Relaxed structures: In0.5Al0.0625Ga0.4375As0.625P0.375/ZnSe on Ge(110)

Each layer is strained to the substrate's lattice, and an alloy is one quasirandom cell.

Bulk In0.5Al0.0625Ga0.4375As0.625P0.375, strained in its (110) plane (1 Al, 10 As, 7 Ga, 8 In and 6 P atoms), relaxed in r2SCAN+rVV10:
32
Lattice="7.9903 0 0 0 11.3 0 0 0 8.3252" pbc="T T T"
As 1.988 4.168 1.02
As 5.89 9.795 1.026
Al 3.983 11.271 1.024
In 7.982 0.025 1.078
As 6.001 4.05 1.149
In 4.041 5.707 1.071
In 7.943 5.721 1.077
P 2.089 9.923 1.153
As 4.091 1.259 3.131
As 0.011 7.285 3.132
Ga 2.039 8.614 3.113
Ga 5.998 2.731 3.172
In 1.999 2.784 3.203
As 3.992 7.166 3.229
Ga 5.962 8.596 3.202
P 7.895 1.377 3.253
As 5.902 4.197 5.105
As 1.983 10.005 5.105
Ga 7.908 0.002 5.176
P 2.104 4.303 5.205
In 0.021 5.697 5.174
Ga 3.985 5.678 5.163
P 5.991 9.907 5.206
Ga 4.058 11.261 5.22
P 0.007 1.262 7.163
In 2.034 2.742 7.184
In 5.96 2.714 7.249
As 4.091 7.053 7.168
Ga 5.967 8.571 7.191
P 3.987 1.155 7.276
As 7.901 7.169 7.28
In 2.033 8.611 7.306

A superlattice of the two layers (2 Al, 20 As, 14 Ga, 16 In, 12 P, 32 Se and 32 Zn atoms), relaxed in r2SCAN:
128
Lattice="7.9903 0 0 0 11.3 0 0 0 32.6175" pbc="T T T"
As 1.998 4.153 0.964
As 6.017 4.065 1.061
In 7.976 5.712 1.102
As 5.905 9.819 1.094
P 2.104 9.881 1.071
Al 3.985 11.262 1.121
In 4.031 5.679 1.159
In 0.025 11.289 1.23
Ga 6.005 2.796 3.124
As 0.023 7.332 3.117
Ga 2.053 8.665 3.091
As 4.094 1.313 3.164
In 2.012 2.855 3.195
Ga 5.975 8.652 3.245
P 7.91 1.448 3.303
As 4.005 7.216 3.256
As 5.91 4.241 5.083
As 1.997 10.047 5.098
Ga 4.071 0.007 5.243
Ga 7.927 0.054 5.212
P 2.115 4.351 5.217
In 0.03 5.74 5.164
Ga 3.995 5.723 5.187
P 6.009 9.956 5.243
P 0.021 1.316 7.191
In 2.047 2.795 7.2
In 5.975 2.771 7.236
As 4.113 7.099 7.189
Ga 5.986 8.619 7.216
P 4.003 1.212 7.284
As 7.91 7.202 7.282
In 2.043 8.64 7.295
Al 3.996 0.018 9.344
In 0.009 0.07 9.421
As 2.003 4.218 9.365
In 4.053 5.76 9.423
In 7.956 5.769 9.421
As 5.903 9.845 9.365
As 6.012 4.099 9.467
P 2.103 9.967 9.461
As 4.1 1.298 11.448
Ga 2.051 8.674 11.426
In 2.011 2.831 11.547
Ga 6.009 2.769 11.481
As 0.027 7.341 11.472
Ga 5.973 8.642 11.53
P 7.907 1.42 11.593
As 3.998 7.219 11.579
As 5.916 4.266 13.39
As 1.992 10.058 13.425
Ga 4.073 0.018 13.544
Ga 7.917 0.066 13.53
P 2.103 4.364 13.545
Ga 3.993 5.736 13.526
In 0.026 5.77 13.531
P 6.006 9.945 13.538
P 0.005 1.278 15.547
In 2.021 2.761 15.482
In 5.984 2.756 15.498
In 2.013 8.511 15.509
Ga 5.991 8.525 15.455
P 4.004 1.244 15.555
As 4.106 7.02 15.586
As 7.889 7.093 15.736
Zn 4.007 0.025 17.531
Zn 7.969 0.019 17.507
Zn 4.018 5.677 17.587
Se 5.979 9.851 17.576
Se 1.998 4.25 17.678
Se 5.984 4.207 17.713
Zn 7.961 5.658 17.656
Se 1.998 9.931 17.735
Se 3.98 1.361 19.608
Se 7.969 1.356 19.593
Zn 1.977 2.765 19.635
Se 3.979 7.024 19.634
Zn 5.974 8.43 19.598
Zn 5.974 2.755 19.681
Se 7.972 7.026 19.679
Zn 1.979 8.427 19.667
Se 1.976 4.187 21.627
Zn 3.971 5.604 21.626
Se 5.97 9.846 21.6
Zn 3.971 11.257 21.614
Zn 7.967 11.257 21.602
Se 5.969 4.192 21.653
Zn 7.967 5.599 21.658
Se 1.975 9.849 21.652
Se 3.972 1.357 23.627
Se 7.967 1.36 23.613
Zn 1.975 2.771 23.621
Zn 5.967 2.77 23.642
Se 3.972 7.02 23.622
Se 7.967 7.024 23.64
Zn 1.975 8.435 23.645
Zn 5.968 8.436 23.608
Se 1.978 4.19 25.612
Se 5.97 4.188 25.633
Zn 3.974 5.603 25.614
Zn 7.966 5.599 25.623
Se 1.977 9.842 25.644
Se 5.971 9.838 25.618
Zn 3.975 11.253 25.635
Zn 7.966 11.252 25.614
Se 3.985 1.371 27.638
Se 7.976 1.371 27.61
Zn 1.984 2.776 27.604
Zn 5.981 2.785 27.637
Se 3.984 7.013 27.613
Se 7.976 7.01 27.617
Zn 1.984 8.419 27.638
Zn 5.98 8.426 27.621
Se 2.004 4.177 29.605
Se 5.988 4.184 29.646
Zn 0.007 5.591 29.607
Zn 3.99 5.596 29.604
Se 2 9.841 29.627
Se 5.994 9.849 29.612
Zn 0.008 11.235 29.587
Zn 3.992 11.232 29.617
Se 0.023 7.138 31.511
Se 3.994 7.096 31.543
Se 0.016 1.372 31.569
Zn 2.016 2.788 31.622
Se 4 1.308 31.674
Zn 5.999 2.777 31.66
Zn 5.991 8.514 31.68
Zn 2.025 8.579 31.747
